Relaxed structures from a DFT study of these cases:
- a 2-atom Rh cluster on monolayer MoTe2
- a single Rh adatom on monolayer MoTe2
- a 3-atom Rh cluster on monolayer MoTe2
- a 4-atom Rh cluster on monolayer MoTe2
- a 5-atom Rh cluster on monolayer MoTe2
- a 6-atom Rh cluster on monolayer MoTe2

They can include metastable forms and reference structures, such as a clean host or a free molecule. Learned potentials proposed many of the starting structures, and made any amorphous part.

A slab (Mo16RhTe32, net moment 1 μB), relaxed in r2SCAN+rVV10:
49
Lattice="14.1584 0 0 7.0792 12.2615 0 0 0 22.1" pbc="T T F"
Te 1.759 1.022 1.973
Te 8.835 1.029 1.994
Te 12.381 1.02 1.984
Te 10.615 4.085 1.975
Te 14.181 4.077 1.987
Te 8.848 7.149 1.973
Te 12.398 7.148 1.992
Te 15.948 7.139 1.988
Te 5.303 7.16 1.975
Te 7.071 10.222 1.978
Te 10.622 10.224 1.975
Te 14.157 10.225 1.978
Te 17.696 10.225 1.984
Te 5.305 1.062 2.067
Te 3.585 4.06 2.076
Te 7.045 4.071 2.067
Mo 0.001 0.002 3.779
Mo 10.607 0.006 3.782
Mo 1.761 3.019 3.802
Mo 8.879 3.061 3.799
Mo 12.389 3.071 3.768
Mo 10.615 6.125 3.775
Mo 14.177 6.121 3.782
Mo 3.572 6.159 3.803
Mo 7.066 6.179 3.784
Mo 5.307 9.194 3.778
Mo 8.85 9.195 3.76
Mo 12.392 9.203 3.776
Mo 15.925 9.193 3.768
Mo 14.176 12.242 3.801
Mo 10.568 12.254 3.785
Mo 5.316 3.062 3.899
Te 1.752 1.002 5.605
Te 8.849 1.023 5.594
Te 12.382 1.024 5.565
Te 10.65 4.092 5.581
Te 14.14 4.077 5.575
Te 5.319 7.175 5.603
Te 8.862 7.179 5.569
Te 12.393 7.15 5.563
Te 15.927 7.174 5.577
Te 7.079 10.217 5.561
Te 10.601 10.196 5.568
Te 14.17 10.19 5.581
Te 17.694 10.222 5.566
Te 5.283 0.841 5.658
Te 3.395 4.167 5.695
Te 7.225 4.199 5.651
Rh 5.337 3.053 6.791

A slab (Mo16RhTe32, net moment 1 μB), relaxed in PBEsol:
49
Lattice="13.9651 0 0 6.9826 12.0942 0 0 0 21.7983" pbc="T T F"
Te 1.739 1.008 1.908
Te 8.717 1.014 1.924
Te 12.215 1.004 1.921
Te 10.468 4.029 1.913
Te 13.984 4.022 1.924
Te 8.723 7.049 1.915
Te 15.728 7.043 1.924
Te 5.233 7.059 1.909
Te 12.226 7.052 1.932
Te 6.975 10.082 1.917
Te 10.477 10.087 1.916
Te 13.964 10.086 1.915
Te 17.457 10.084 1.921
Te 5.235 1.053 2.012
Te 3.537 4.004 2.016
Te 6.943 4.011 2.012
Mo 0.007 0.005 3.726
Mo 10.462 0.006 3.727
Mo 1.734 2.978 3.748
Mo 8.759 3.011 3.745
Mo 12.218 3.027 3.713
Mo 10.468 6.04 3.724
Mo 13.982 6.038 3.729
Mo 3.522 6.078 3.748
Mo 6.964 6.093 3.737
Mo 5.236 9.062 3.726
Mo 8.728 9.07 3.709
Mo 12.224 9.08 3.725
Mo 15.707 9.07 3.714
Mo 10.423 12.092 3.737
Mo 13.991 12.076 3.746
Mo 5.238 3.022 3.856
Te 12.216 1.008 5.52
Te 10.505 4.035 5.538
Te 13.943 4.022 5.532
Te 8.74 7.081 5.527
Te 12.223 7.053 5.52
Te 15.707 7.078 5.534
Te 6.982 10.078 5.519
Te 10.456 10.056 5.527
Te 13.978 10.051 5.539
Te 17.454 10.081 5.521
Te 5.221 0.818 5.617
Te 1.731 0.993 5.567
Te 8.731 1.007 5.556
Te 3.331 4.122 5.647
Te 7.14 4.139 5.613
Te 5.243 7.073 5.565
Rh 5.25 3.018 6.741

A slab (Mo16RhTe32, net moment 1 μB), relaxed in rev-vdW-DF2:
49
Lattice="14.1524 0 0 7.0762 12.2564 0 0 0 22.0907" pbc="T T F"
Te 1.76 1.02 1.952
Te 8.833 1.028 1.972
Te 12.375 1.02 1.966
Te 10.612 4.084 1.958
Te 14.172 4.075 1.97
Te 8.841 7.143 1.959
Te 12.393 7.145 1.976
Te 15.94 7.138 1.97
Te 5.303 7.156 1.954
Te 7.067 10.218 1.96
Te 10.618 10.223 1.96
Te 14.153 10.218 1.959
Te 17.687 10.22 1.966
Te 5.303 1.062 2.053
Te 3.585 4.058 2.058
Te 7.04 4.07 2.052
Mo 0.003 0.004 3.775
Mo 10.602 0.006 3.78
Mo 1.761 3.017 3.798
Mo 8.877 3.057 3.794
Mo 12.383 3.068 3.767
Mo 10.61 6.122 3.774
Mo 14.172 6.118 3.781
Mo 3.571 6.156 3.799
Mo 7.058 6.176 3.786
Mo 5.305 9.188 3.775
Mo 8.844 9.192 3.758
Mo 12.387 9.2 3.775
Mo 15.918 9.19 3.768
Mo 14.173 12.236 3.796
Mo 10.562 12.253 3.787
Mo 5.312 3.061 3.901
Te 1.749 1.004 5.621
Te 8.844 1.023 5.609
Te 12.378 1.021 5.578
Te 10.644 4.09 5.595
Te 14.135 4.075 5.589
Te 12.388 7.147 5.576
Te 5.312 7.172 5.62
Te 8.858 7.177 5.582
Te 15.922 7.17 5.591
Te 7.074 10.214 5.574
Te 10.596 10.19 5.581
Te 14.164 10.187 5.596
Te 17.688 10.218 5.58
Te 5.287 0.837 5.672
Te 3.387 4.17 5.709
Te 7.228 4.194 5.666
Rh 5.328 3.055 6.812

A slab (Mo16Rh2Te32), relaxed in r2SCAN+rVV10:
50
Lattice="14.1584 0 0 7.0792 12.2615 0 0 0 22.1" pbc="T T F"
Te 1.64 1.097 1.771
Te 8.884 1.066 1.919
Te 3.561 4.093 1.938
Te 10.62 4.087 1.949
Te 12.366 7.101 1.918
Te 7.088 10.198 1.942
Te 12.366 1.006 1.96
Te 7.096 4.072 1.963
Te 14.158 4.116 1.957
Te 8.871 7.146 1.965
Te 5.286 7.168 1.964
Te 15.897 7.192 1.96
Te 17.648 10.225 1.961
Te 5.291 1.061 2.131
Te 10.575 10.219 2.143
Te 14.059 10.275 2.268
Mo 3.211 0.2 3.706
Mo 1.79 3.056 3.716
Mo 12.385 3.069 3.732
Mo 7.09 6.125 3.721
Mo 17.647 6.119 3.741
Mo 19.454 9.248 3.743
Mo 7.101 12.249 3.72
Mo 10.587 0.008 3.764
Mo 8.906 3.053 3.778
Mo 5.314 3.175 3.805
Mo 10.657 6.088 3.779
Mo 14.135 6.154 3.763
Mo 8.755 9.133 3.811
Mo 15.988 9.162 3.828
Mo 7.333 0.226 3.917
Mo 12.32 8.86 3.92
Rh 12.307 11.283 4.411
Te 12.403 1.012 5.505
Te 14.175 4.079 5.504
Te 5.293 7.163 5.493
Te 1.591 1.127 5.64
Te 3.508 4.107 5.563
Te 10.658 4.063 5.572
Te 7.141 4.165 5.556
Te 8.811 7.054 5.559
Te 15.932 7.116 5.582
Te 7.047 10.236 5.567
Te 17.732 10.233 5.583
Te 9.06 1.113 5.706
Te 12.416 6.92 5.707
Te 14.29 10.146 5.73
Te 5.661 1.355 5.843
Te 10.507 9.735 5.853
Rh 10.762 12.171 6.286

A slab (Mo16Rh2Te32), relaxed in r2SCAN+rVV10:
50
Lattice="14.1584 0 0 7.0792 12.2615 0 0 0 22.1" pbc="T T F"
Te 14.284 10.29 1.78
Te 5.291 1.026 1.938
Te 10.638 4.031 1.917
Te 15.924 7.134 1.937
Te 7.042 10.263 1.917
Te 1.752 1.006 1.963
Te 8.846 1.048 1.964
Te 12.387 1.021 1.951
Te 3.565 4.101 1.964
Te 7.112 4.125 1.962
Te 14.136 4.08 1.962
Te 5.359 7.162 1.962
Te 17.721 10.204 1.963
Te 12.431 7.149 2.131
Te 10.64 10.255 2.136
Te 8.949 7.211 2.27
Mo 10.625 0.004 3.737
Mo 5.361 3.052 3.743
Mo 15.918 3.06 3.72
Mo 17.713 6.181 3.742
Mo 15.908 9.183 3.721
Mo 12.715 9.379 3.711
Mo 14.135 12.249 3.723
Mo 3.537 0.113 3.804
Mo 12.348 3.023 3.779
Mo 8.872 3.088 3.768
Mo 7.019 6.096 3.828
Mo 14.255 6.074 3.801
Mo 5.34 9.205 3.767
Mo 21.18 12.248 3.78
Mo 10.687 5.794 3.916
Mo 8.591 9.425 3.918
Rh 10.697 8.223 4.417
Te 8.832 1.012 5.508
Te 3.556 4.097 5.493
Te 17.681 10.208 5.508
Te 5.34 1.043 5.567
Te 12.351 1.001 5.574
Te 1.708 1.101 5.555
Te 14.195 3.997 5.554
Te 7.074 4.05 5.584
Te 5.275 7.167 5.584
Te 15.963 7.169 5.565
Te 14.327 10.314 5.644
Te 10.595 3.859 5.71
Te 8.719 7.075 5.73
Te 6.868 10.312 5.71
Te 12.507 6.694 5.827
Te 10.276 10.553 5.832
Rh 12.238 9.113 6.329

A slab (Mo16Rh2Te32, net moment 2 μB), relaxed in r2SCAN+rVV10:
50
Lattice="14.1584 0 0 7.0792 12.2615 0 0 0 22.1" pbc="T T F"
Te 1.761 1.026 1.992
Te 5.309 1.015 1.966
Te 8.853 1.006 1.957
Te 12.386 1.026 1.989
Te 3.523 4.089 1.984
Te 10.628 4.102 1.993
Te 14.148 4.083 2.001
Te 8.829 7.148 2.049
Te 15.941 7.145 1.999
Te 12.396 7.157 1.98
Te 7.072 10.224 1.986
Te 10.621 10.214 1.973
Te 14.166 10.215 1.996
Te 17.708 10.209 1.986
Te 7.058 4.118 2.062
Te 5.343 7.137 2.072
Mo 7.085 0.012 3.776
Mo 5.243 3.025 3.788
Mo 8.874 3.025 3.751
Mo 12.379 3.055 3.798
Mo 15.927 3.071 3.79
Mo 3.524 6.102 3.812
Mo 10.646 6.147 3.798
Mo 14.155 6.136 3.786
Mo 8.848 9.242 3.785
Mo 12.386 9.193 3.782
Mo 15.943 9.192 3.788
Mo 19.475 9.231 3.803
Mo 10.628 12.255 3.766
Mo 17.692 12.256 3.773
Mo 21.229 12.259 3.787
Mo 7.105 6.146 3.885
Te 1.771 1.016 5.567
Te 5.293 0.983 5.581
Te 8.865 1.006 5.579
Te 12.381 1.012 5.582
Te 7.052 3.922 5.582
Te 3.52 4.072 5.608
Te 10.58 4.109 5.582
Te 14.152 4.086 5.58
Te 5.235 7.206 5.638
Te 12.417 7.165 5.592
Te 15.913 7.153 5.589
Te 7.084 10.232 5.598
Te 10.633 10.242 5.576
Te 14.163 10.223 5.567
Te 17.69 10.237 5.588
Te 8.995 7.264 5.656
Rh 7.176 6.055 6.829
Rh 8.779 4.081 7.46

A slab (Mo16Rh2Te32, net moment 2 μB), relaxed in r2SCAN+rVV10:
50
Lattice="14.1584 0 0 7.0792 12.2615 0 0 0 22.1" pbc="T T F"
Te 1.766 1.017 1.993
Te 5.295 1.025 1.981
Te 12.386 1.024 2.005
Te 3.552 4.081 1.988
Te 14.167 4.094 1.964
Te 5.322 7.143 1.99
Te 12.386 7.15 1.974
Te 8.844 7.161 1.986
Te 15.934 7.15 1.99
Te 7.082 10.223 1.99
Te 10.608 10.225 1.99
Te 14.159 10.223 1.976
Te 17.698 10.206 1.965
Te 8.832 1.055 2.056
Te 7.119 4.062 2.077
Te 10.583 4.084 2.06
Mo 3.542 0.007 3.79
Mo 5.285 3.034 3.802
Mo 12.424 3.091 3.781
Mo 15.923 3.073 3.775
Mo 3.548 6.125 3.783
Mo 14.155 6.125 3.775
Mo 7.096 6.162 3.803
Mo 10.61 6.181 3.79
Mo 8.843 9.193 3.791
Mo 12.392 9.192 3.763
Mo 15.935 9.202 3.776
Mo 19.463 9.197 3.775
Mo 17.693 12.22 3.776
Mo 7.086 12.254 3.796
Mo 14.105 12.254 3.784
Mo 8.866 3.051 3.895
Te 12.35 1.049 5.544
Te 1.772 1.029 5.578
Te 5.297 1.012 5.607
Te 3.52 4.086 5.581
Te 6.982 4.141 5.648
Te 14.187 4.097 5.584
Te 10.778 4.184 5.648
Te 5.302 7.168 5.58
Te 8.853 7.168 5.605
Te 12.406 7.181 5.573
Te 15.928 7.153 5.565
Te 7.075 10.212 5.581
Te 10.623 10.216 5.569
Te 14.142 10.194 5.567
Te 17.708 10.192 5.583
Te 8.845 0.828 5.661
Rh 8.939 3.014 6.817
Rh 10.91 1.669 7.618

A slab (Mo16Rh2Te32, net moment 2 μB), relaxed in PBEsol:
50
Lattice="13.9651 0 0 6.9826 12.0942 0 0 0 21.7983" pbc="T T F"
Te 1.726 0.996 1.915
Te 5.23 0.967 1.865
Te 12.207 1.001 1.923
Te 3.453 4.045 1.867
Te 13.946 4.036 1.902
Te 12.238 7.066 1.894
Te 15.739 7.061 1.941
Te 6.971 10.071 1.922
Te 10.468 10.059 1.901
Te 13.984 10.099 1.943
Te 17.473 10.088 1.938
Te 8.737 1.046 1.981
Te 10.454 4.035 1.982
Te 5.274 7.046 1.981
Te 8.723 7.036 1.985
Te 6.976 4.03 2.066
Mo 6.952 0.036 3.745
Mo 5.079 2.93 3.693
Mo 12.237 3.009 3.729
Mo 15.702 3.039 3.697
Mo 3.506 6.005 3.745
Mo 13.965 6.052 3.714
Mo 8.726 9.095 3.73
Mo 12.22 9.067 3.714
Mo 15.735 9.083 3.743
Mo 10.484 12.078 3.697
Mo 20.93 12.083 3.728
Mo 10.489 0.001 3.753
Mo 8.776 2.999 3.824
Mo 6.985 6.104 3.826
Mo 10.542 6.084 3.75
Mo 5.246 9.085 3.753
Te 6.776 3.913 5.438
Te 1.743 1.006 5.492
Te 13.985 4.034 5.519
Te 15.71 7.047 5.524
Te 10.486 10.094 5.52
Te 13.958 10.081 5.521
Te 8.731 0.916 5.633
Te 5.184 0.965 5.552
Te 12.23 1.012 5.55
Te 3.429 4.007 5.55
Te 10.626 4.118 5.596
Te 5.159 7.105 5.63
Te 8.881 7.143 5.596
Te 12.287 7.094 5.55
Te 6.992 10.086 5.551
Te 17.466 10.084 5.559
Rh 8.66 3.187 6.791
Rh 7.091 5.906 6.791

A slab (Mo16Rh2Te32, net moment 2 μB), relaxed in rev-vdW-DF2:
50
Lattice="14.1524 0 0 7.0762 12.2564 0 0 0 22.0907" pbc="T T F"
Te 5.307 0.998 1.931
Te 8.854 1.01 1.946
Te 3.507 4.097 1.949
Te 1.757 1.022 1.971
Te 12.379 1.021 1.974
Te 7.055 4.112 2.05
Te 10.627 4.104 1.964
Te 14.136 4.083 1.976
Te 8.831 7.145 2.029
Te 15.938 7.145 1.988
Te 12.39 7.154 1.97
Te 7.067 10.216 1.97
Te 10.615 10.204 1.954
Te 14.165 10.215 1.992
Te 17.705 10.206 1.984
Te 5.343 7.138 2.056
Mo 8.893 3.027 3.746
Mo 7.085 0.03 3.781
Mo 10.606 0.001 3.782
Mo 5.208 3.004 3.758
Mo 12.367 3.055 3.787
Mo 15.915 3.074 3.778
Mo 3.535 6.098 3.812
Mo 10.635 6.13 3.799
Mo 14.152 6.13 3.784
Mo 8.842 9.236 3.784
Mo 12.377 9.194 3.783
Mo 15.941 9.189 3.796
Mo 19.474 9.22 3.812
Mo 10.625 12.246 3.758
Mo 21.221 12.249 3.785
Mo 7.108 6.157 3.883
Te 7.009 3.909 5.531
Te 1.771 1.019 5.572
Te 5.281 0.983 5.595
Te 8.861 1.031 5.621
Te 12.38 1.018 5.596
Te 3.511 4.064 5.615
Te 10.594 4.114 5.63
Te 14.143 4.08 5.589
Te 15.911 7.145 5.605
Te 12.414 7.162 5.601
Te 7.086 10.229 5.619
Te 10.626 10.24 5.591
Te 14.157 10.227 5.583
Te 17.687 10.234 5.611
Te 5.249 7.191 5.673
Te 8.995 7.259 5.675
Rh 7.203 5.986 6.872
Rh 8.715 3.844 7.363

A slab (Mo16Rh2Te32), relaxed in PBEsol:
50
Lattice="13.9651 0 0 6.9826 12.0942 0 0 0 21.7983" pbc="T T F"
Te 1.618 1.082 1.721
Te 8.769 1.058 1.846
Te 12.196 6.995 1.846
Te 12.2 0.993 1.908
Te 3.508 4.032 1.872
Te 7 4.011 1.901
Te 10.476 4.03 1.888
Te 13.968 4.056 1.907
Te 5.211 7.07 1.901
Te 8.755 7.05 1.902
Te 15.677 7.089 1.894
Te 6.991 10.064 1.872
Te 17.41 10.091 1.894
Te 5.21 1.033 2.086
Te 10.438 10.09 2.088
Te 13.864 10.136 2.212
Mo 10.438 0.009 3.714
Mo 3.141 0.205 3.679
Mo 1.774 3.012 3.674
Mo 8.79 3.008 3.729
Mo 12.212 3.028 3.688
Mo 5.232 3.139 3.748
Mo 6.992 6.042 3.663
Mo 10.518 6.001 3.729
Mo 17.403 6.03 3.686
Mo 13.939 6.073 3.714
Mo 8.626 9.016 3.75
Mo 19.19 9.126 3.686
Mo 7.008 12.075 3.675
Mo 15.781 9.03 3.767
Mo 7.259 0.234 3.859
Mo 12.155 8.714 3.86
Rh 12.137 11.133 4.358
Te 5.219 7.065 5.444
Te 12.232 0.995 5.465
Te 10.512 4.009 5.54
Te 13.983 4.027 5.465
Te 3.461 4.054 5.529
Te 7.045 4.112 5.51
Te 8.69 6.959 5.511
Te 15.716 7.016 5.539
Te 6.948 10.093 5.53
Te 17.492 10.094 5.539
Te 1.551 1.12 5.634
Te 8.943 1.1 5.676
Te 12.247 6.822 5.676
Te 14.099 10.001 5.664
Te 5.585 1.342 5.772
Te 10.359 9.608 5.774
Rh 10.614 12.012 6.299

A slab (Mo16Rh2Te32), relaxed in rev-vdW-DF2:
50
Lattice="14.1524 0 0 7.0762 12.2564 0 0 0 22.0907" pbc="T T F"
Te 1.639 1.097 1.757
Te 12.361 1.006 1.945
Te 8.88 1.066 1.895
Te 3.558 4.089 1.919
Te 7.093 4.068 1.947
Te 10.616 4.085 1.93
Te 14.153 4.114 1.942
Te 8.869 7.144 1.948
Te 12.361 7.098 1.896
Te 5.282 7.165 1.946
Te 15.89 7.188 1.941
Te 7.086 10.194 1.922
Te 17.642 10.222 1.941
Te 5.284 1.056 2.117
Te 10.572 10.22 2.125
Te 14.055 10.269 2.254
Mo 3.2 0.203 3.715
Mo 1.791 3.056 3.717
Mo 12.378 3.068 3.732
Mo 7.085 6.123 3.716
Mo 17.639 6.114 3.739
Mo 19.446 9.245 3.739
Mo 7.098 12.241 3.719
Mo 10.581 0.009 3.762
Mo 8.904 3.05 3.776
Mo 5.309 3.173 3.803
Mo 10.656 6.084 3.777
Mo 14.128 6.152 3.761
Mo 8.751 9.133 3.807
Mo 15.986 9.155 3.825
Mo 7.337 0.229 3.913
Mo 12.315 8.851 3.916
Rh 12.3 11.281 4.416
Te 12.396 1.012 5.518
Te 14.167 4.08 5.518
Te 5.289 7.16 5.505
Te 3.507 4.106 5.58
Te 10.653 4.062 5.589
Te 7.141 4.166 5.566
Te 8.806 7.05 5.569
Te 15.926 7.111 5.596
Te 7.043 10.23 5.583
Te 17.727 10.229 5.597
Te 1.58 1.132 5.665
Te 9.058 1.111 5.724
Te 12.413 6.918 5.725
Te 14.287 10.137 5.741
Te 5.668 1.361 5.857
Te 10.501 9.725 5.865
Rh 10.758 12.168 6.323

A slab (Mo16Rh3Te32, net moment 1 μB), relaxed in r2SCAN+rVV10:
51
Lattice="14.1584 0 0 7.0792 12.2615 0 0 0 22.1" pbc="T T F"
Te 7.083 10.22 1.939
Te 1.773 1.031 1.968
Te 5.316 1.026 1.951
Te 8.845 1.025 1.97
Te 12.386 1.02 1.963
Te 7.08 4.082 1.97
Te 10.606 4.08 1.969
Te 14.154 4.103 1.967
Te 12.4 7.141 1.967
Te 8.846 7.151 1.963
Te 10.628 10.216 1.969
Te 3.538 4.132 2.051
Te 5.278 7.136 2.063
Te 14.197 10.194 2.051
Te 17.668 10.199 2.063
Te 15.953 7.167 2.151
Mo 3.555 0.009 3.76
Mo 7.075 0.04 3.774
Mo 10.612 0.041 3.778
Mo 5.342 3.042 3.774
Mo 8.839 3.06 3.777
Mo 12.392 3.069 3.757
Mo 15.878 3.062 3.779
Mo 7.111 6.105 3.778
Mo 10.623 6.132 3.757
Mo 14.098 6.096 3.819
Mo 5.365 9.228 3.784
Mo 8.839 9.206 3.752
Mo 12.36 9.155 3.779
Mo 7.083 12.249 3.751
Mo 3.564 6.117 3.913
Mo 15.928 9.224 3.913
Te 10.614 4.085 5.549
Te 1.762 0.997 5.551
Te 5.305 1.019 5.579
Te 8.846 1.028 5.582
Te 12.407 1.044 5.553
Te 3.539 3.94 5.583
Te 14.121 4.046 5.597
Te 7.083 4.081 5.582
Te 12.334 7.142 5.597
Te 8.877 7.157 5.553
Te 7.125 10.245 5.576
Te 10.594 10.223 5.551
Te 14.031 10.291 5.583
Te 5.472 7.244 5.653
Te 17.858 10.313 5.653
Te 15.765 7.059 5.756
Rh 3.614 6.099 6.874
Rh 15.938 9.277 6.874
Rh 18.12 8.418 7.641

A slab (Mo16Rh3Te32, net moment 3 μB), relaxed in r2SCAN+rVV10:
51
Lattice="14.1584 0 0 7.0792 12.2615 0 0 0 22.1" pbc="T T F"
Te 10.589 4.086 1.94
Te 14.189 4.085 1.94
Te 8.833 7.127 1.94
Te 15.945 7.127 1.939
Te 10.632 10.245 1.94
Te 14.145 10.245 1.939
Te 1.754 1.012 2.029
Te 5.309 1.025 2.019
Te 8.865 1.013 2.029
Te 3.542 4.086 2.019
Te 7.077 4.086 2.019
Te 5.309 7.171 2.029
Te 12.389 7.153 1.956
Te 12.389 1.016 2.082
Te 7.074 10.221 2.082
Te 17.703 10.221 2.082
Mo 12.389 3.177 3.744
Mo 10.598 6.119 3.738
Mo 14.179 6.119 3.738
Mo 8.946 9.14 3.744
Mo 15.83 9.139 3.744
Mo 12.389 9.22 3.738
Mo 5.309 3.065 3.815
Mo 8.869 3.072 3.802
Mo 15.908 3.072 3.803
Mo 7.095 6.145 3.803
Mo 17.682 6.145 3.803
Mo 10.615 12.241 3.803
Mo 14.163 12.241 3.803
Mo 0.038 0.022 3.86
Mo 10.58 0.023 3.859
Mo 5.31 9.152 3.859
Te 12.389 7.153 5.505
Te 5.309 1.01 5.591
Te 12.388 1.257 5.58
Te 3.529 4.093 5.591
Te 7.09 4.093 5.591
Te 10.617 4.137 5.576
Te 14.161 4.137 5.576
Te 8.891 7.126 5.576
Te 15.887 7.126 5.576
Te 7.283 10.1 5.58
Te 17.495 10.101 5.578
Te 10.663 10.195 5.576
Te 14.114 10.195 5.576
Te 1.825 1.054 5.671
Te 8.794 1.054 5.67
Te 5.31 7.089 5.67
Rh 19.467 9.414 6.858
Rh 17.886 12.152 6.858
Rh 21.049 12.153 6.857

A slab (Mo16Rh3Te32, net moment 1 μB), relaxed in r2SCAN+rVV10:
51
Lattice="14.1584 0 0 7.0792 12.2615 0 0 0 22.1" pbc="T T F"
Te 12.677 1.337 1.722
Te 17.575 9.82 1.754
Te 1.82 1.059 1.927
Te 5.286 1.05 1.934
Te 7.045 4.092 1.934
Te 14.237 4.169 1.883
Te 15.895 7.044 1.883
Te 5.3 7.094 1.933
Te 12.34 7.179 1.933
Te 3.571 4.072 1.986
Te 8.804 7.175 1.978
Te 10.579 10.245 1.971
Te 10.578 4.025 2.063
Te 6.863 10.346 2.089
Te 14.184 10.282 2.061
Te 9.019 0.924 2.455
Mo 18.635 11.743 3.187
Mo 10.607 6.137 3.746
Mo 14.133 6.145 3.713
Mo 8.775 9.246 3.745
Mo 12.37 9.203 3.746
Mo 3.531 0.045 3.767
Mo 14.219 0.259 3.801
Mo 5.332 3.052 3.8
Mo 15.935 3.084 3.755
Mo 12.623 3.194 3.787
Mo 7.031 6.111 3.771
Mo 17.681 6.118 3.758
Mo 15.914 8.926 3.785
Mo 19.303 9.007 3.817
Mo 6.848 0.132 3.882
Mo 8.618 3.201 3.886
Rh 10.615 1.561 4.6
Rh 16.362 11.495 4.589
Te 3.536 4.089 5.547
Te 8.829 7.182 5.52
Te 12.359 7.169 5.533
Te 10.583 10.223 5.526
Rh 19.069 11.478 5.521
Te 1.84 1.074 5.636
Te 10.616 4.1 5.586
Te 14.286 4.242 5.595
Te 15.85 6.969 5.601
Te 5.302 7.058 5.646
Te 14.143 10.218 5.58
Te 5.154 1.077 5.688
Te 6.953 4.191 5.693
Te 7.081 10.197 5.65
Te 17.502 9.59 5.933
Te 8.432 1.26 5.973
Te 12.83 1.51 5.957

A slab (Mo16Rh3Te32, net moment 1 μB), relaxed in PBEsol:
51
Lattice="13.9651 0 0 6.9826 12.0942 0 0 0 21.7983" pbc="T T F"
Te 1.747 1.02 1.906
Te 5.243 1.011 1.886
Te 8.729 1.013 1.903
Te 12.213 1.007 1.903
Te 6.987 4.03 1.903
Te 10.46 4.023 1.91
Te 13.958 4.049 1.904
Te 8.724 7.05 1.903
Te 12.231 7.04 1.904
Te 6.987 10.081 1.87
Te 10.485 10.074 1.906
Te 3.488 4.081 1.995
Te 5.201 7.038 2.004
Te 14.007 10.051 1.995
Te 17.423 10.056 2.004
Te 15.737 7.07 2.107
Mo 3.506 0.009 3.704
Mo 6.984 0.044 3.715
Mo 10.462 0.037 3.726
Mo 5.276 3.003 3.715
Mo 8.715 3.016 3.723
Mo 12.223 3.028 3.705
Mo 15.655 3.022 3.727
Mo 7.009 6.019 3.726
Mo 10.48 6.048 3.705
Mo 12.19 9.023 3.727
Mo 5.298 9.106 3.73
Mo 8.716 9.081 3.696
Mo 6.985 12.079 3.696
Mo 13.9 6.009 3.773
Mo 3.521 6.029 3.874
Mo 15.71 9.106 3.874
Te 1.735 0.981 5.506
Te 5.235 1.007 5.528
Te 8.725 1.012 5.541
Te 12.238 1.029 5.508
Te 3.493 3.865 5.537
Te 6.984 4.027 5.541
Te 10.466 4.027 5.505
Te 8.756 7.061 5.508
Te 7.034 10.108 5.536
Te 10.445 10.082 5.506
Te 13.822 10.163 5.537
Te 13.927 3.987 5.562
Te 12.162 7.044 5.562
Te 5.41 7.167 5.614
Te 17.64 10.173 5.614
Te 15.546 6.96 5.708
Rh 3.577 6 6.83
Rh 15.713 9.168 6.83
Rh 17.886 8.311 7.593

A slab (Mo16Rh3Te32, net moment 1 μB), relaxed in rev-vdW-DF2:
51
Lattice="14.1524 0 0 7.0762 12.2564 0 0 0 22.0907" pbc="T T F"
Te 5.314 1.025 1.932
Te 8.844 1.026 1.948
Te 12.378 1.02 1.946
Te 7.08 4.082 1.948
Te 14.145 4.101 1.947
Te 8.841 7.146 1.946
Te 12.394 7.136 1.947
Te 7.08 10.216 1.917
Te 1.77 1.032 1.951
Te 3.536 4.132 2.038
Te 10.601 4.078 1.955
Te 5.274 7.134 2.048
Te 10.624 10.209 1.951
Te 14.192 10.189 2.038
Te 17.66 10.193 2.048
Te 15.946 7.164 2.148
Mo 8.833 9.202 3.748
Mo 7.078 12.241 3.748
Mo 3.553 0.009 3.755
Mo 7.077 0.043 3.768
Mo 10.604 0.039 3.775
Mo 5.345 3.043 3.768
Mo 8.833 3.057 3.773
Mo 12.388 3.068 3.756
Mo 15.867 3.062 3.777
Mo 7.105 6.1 3.776
Mo 10.62 6.131 3.756
Mo 14.086 6.09 3.82
Mo 12.354 9.146 3.777
Mo 5.368 9.227 3.783
Mo 3.567 6.111 3.922
Mo 15.921 9.226 3.922
Te 1.759 0.996 5.563
Te 5.304 1.02 5.585
Te 8.843 1.026 5.597
Te 12.401 1.042 5.565
Te 3.539 3.928 5.593
Te 14.115 4.042 5.616
Te 7.079 4.081 5.597
Te 10.608 4.082 5.561
Te 12.327 7.139 5.616
Te 8.872 7.154 5.566
Te 7.128 10.244 5.592
Te 10.587 10.217 5.563
Te 14.016 10.294 5.593
Te 5.475 7.255 5.67
Te 17.866 10.307 5.67
Te 15.758 7.055 5.765
Rh 3.62 6.088 6.905
Rh 15.927 9.284 6.905
Rh 18.114 8.415 7.682

A slab (Mo16Rh4Te32), relaxed in r2SCAN+rVV10:
52
Lattice="14.1584 0 0 7.0792 12.2615 0 0 0 22.1" pbc="T T F"
Te 1.762 1.033 1.949
Te 8.856 1.033 1.948
Te 14.164 4.075 1.949
Te 12.39 7.143 1.946
Te 10.611 10.224 1.946
Te 14.167 10.223 1.945
Te 17.711 10.218 1.948
Te 12.387 1.021 1.957
Te 5.309 1.073 2.021
Te 10.611 4.077 1.952
Te 8.807 7.128 2.019
Te 15.973 7.127 2.021
Te 7.067 10.216 1.952
Te 3.568 4.103 2.142
Te 7.047 4.107 2.142
Te 5.311 7.114 2.142
Mo 12.387 3.071 3.75
Mo 12.39 9.197 3.738
Mo 17.691 12.257 3.75
Mo 3.503 -0.001 3.752
Mo 8.905 3.03 3.795
Mo 15.867 3.03 3.797
Mo 10.638 6.106 3.752
Mo 14.139 6.1 3.752
Mo 8.837 9.225 3.752
Mo 15.944 9.229 3.75
Mo 19.465 9.262 3.795
Mo 7.084 12.258 3.75
Mo 14.195 12.259 3.75
Mo 5.308 3.016 3.917
Mo 7.129 6.16 3.917
Mo 17.654 6.155 3.917
Te 12.387 1.021 5.53
Te 12.39 7.155 5.537
Te 10.622 10.218 5.537
Te 14.157 10.217 5.536
Te 5.311 0.845 5.576
Te 1.744 0.984 5.574
Te 8.872 0.986 5.574
Te 10.659 4.085 5.571
Te 14.113 4.083 5.574
Te 9.014 7.248 5.595
Te 15.776 7.242 5.576
Te 7.098 10.254 5.571
Te 17.679 10.256 5.574
Te 3.368 3.988 5.731
Te 7.245 3.997 5.725
Te 5.314 7.342 5.725
Rh 5.31 2.977 6.923
Rh 7.16 6.177 6.922
Rh 17.621 6.175 6.923
Rh 5.3 5.104 8.064
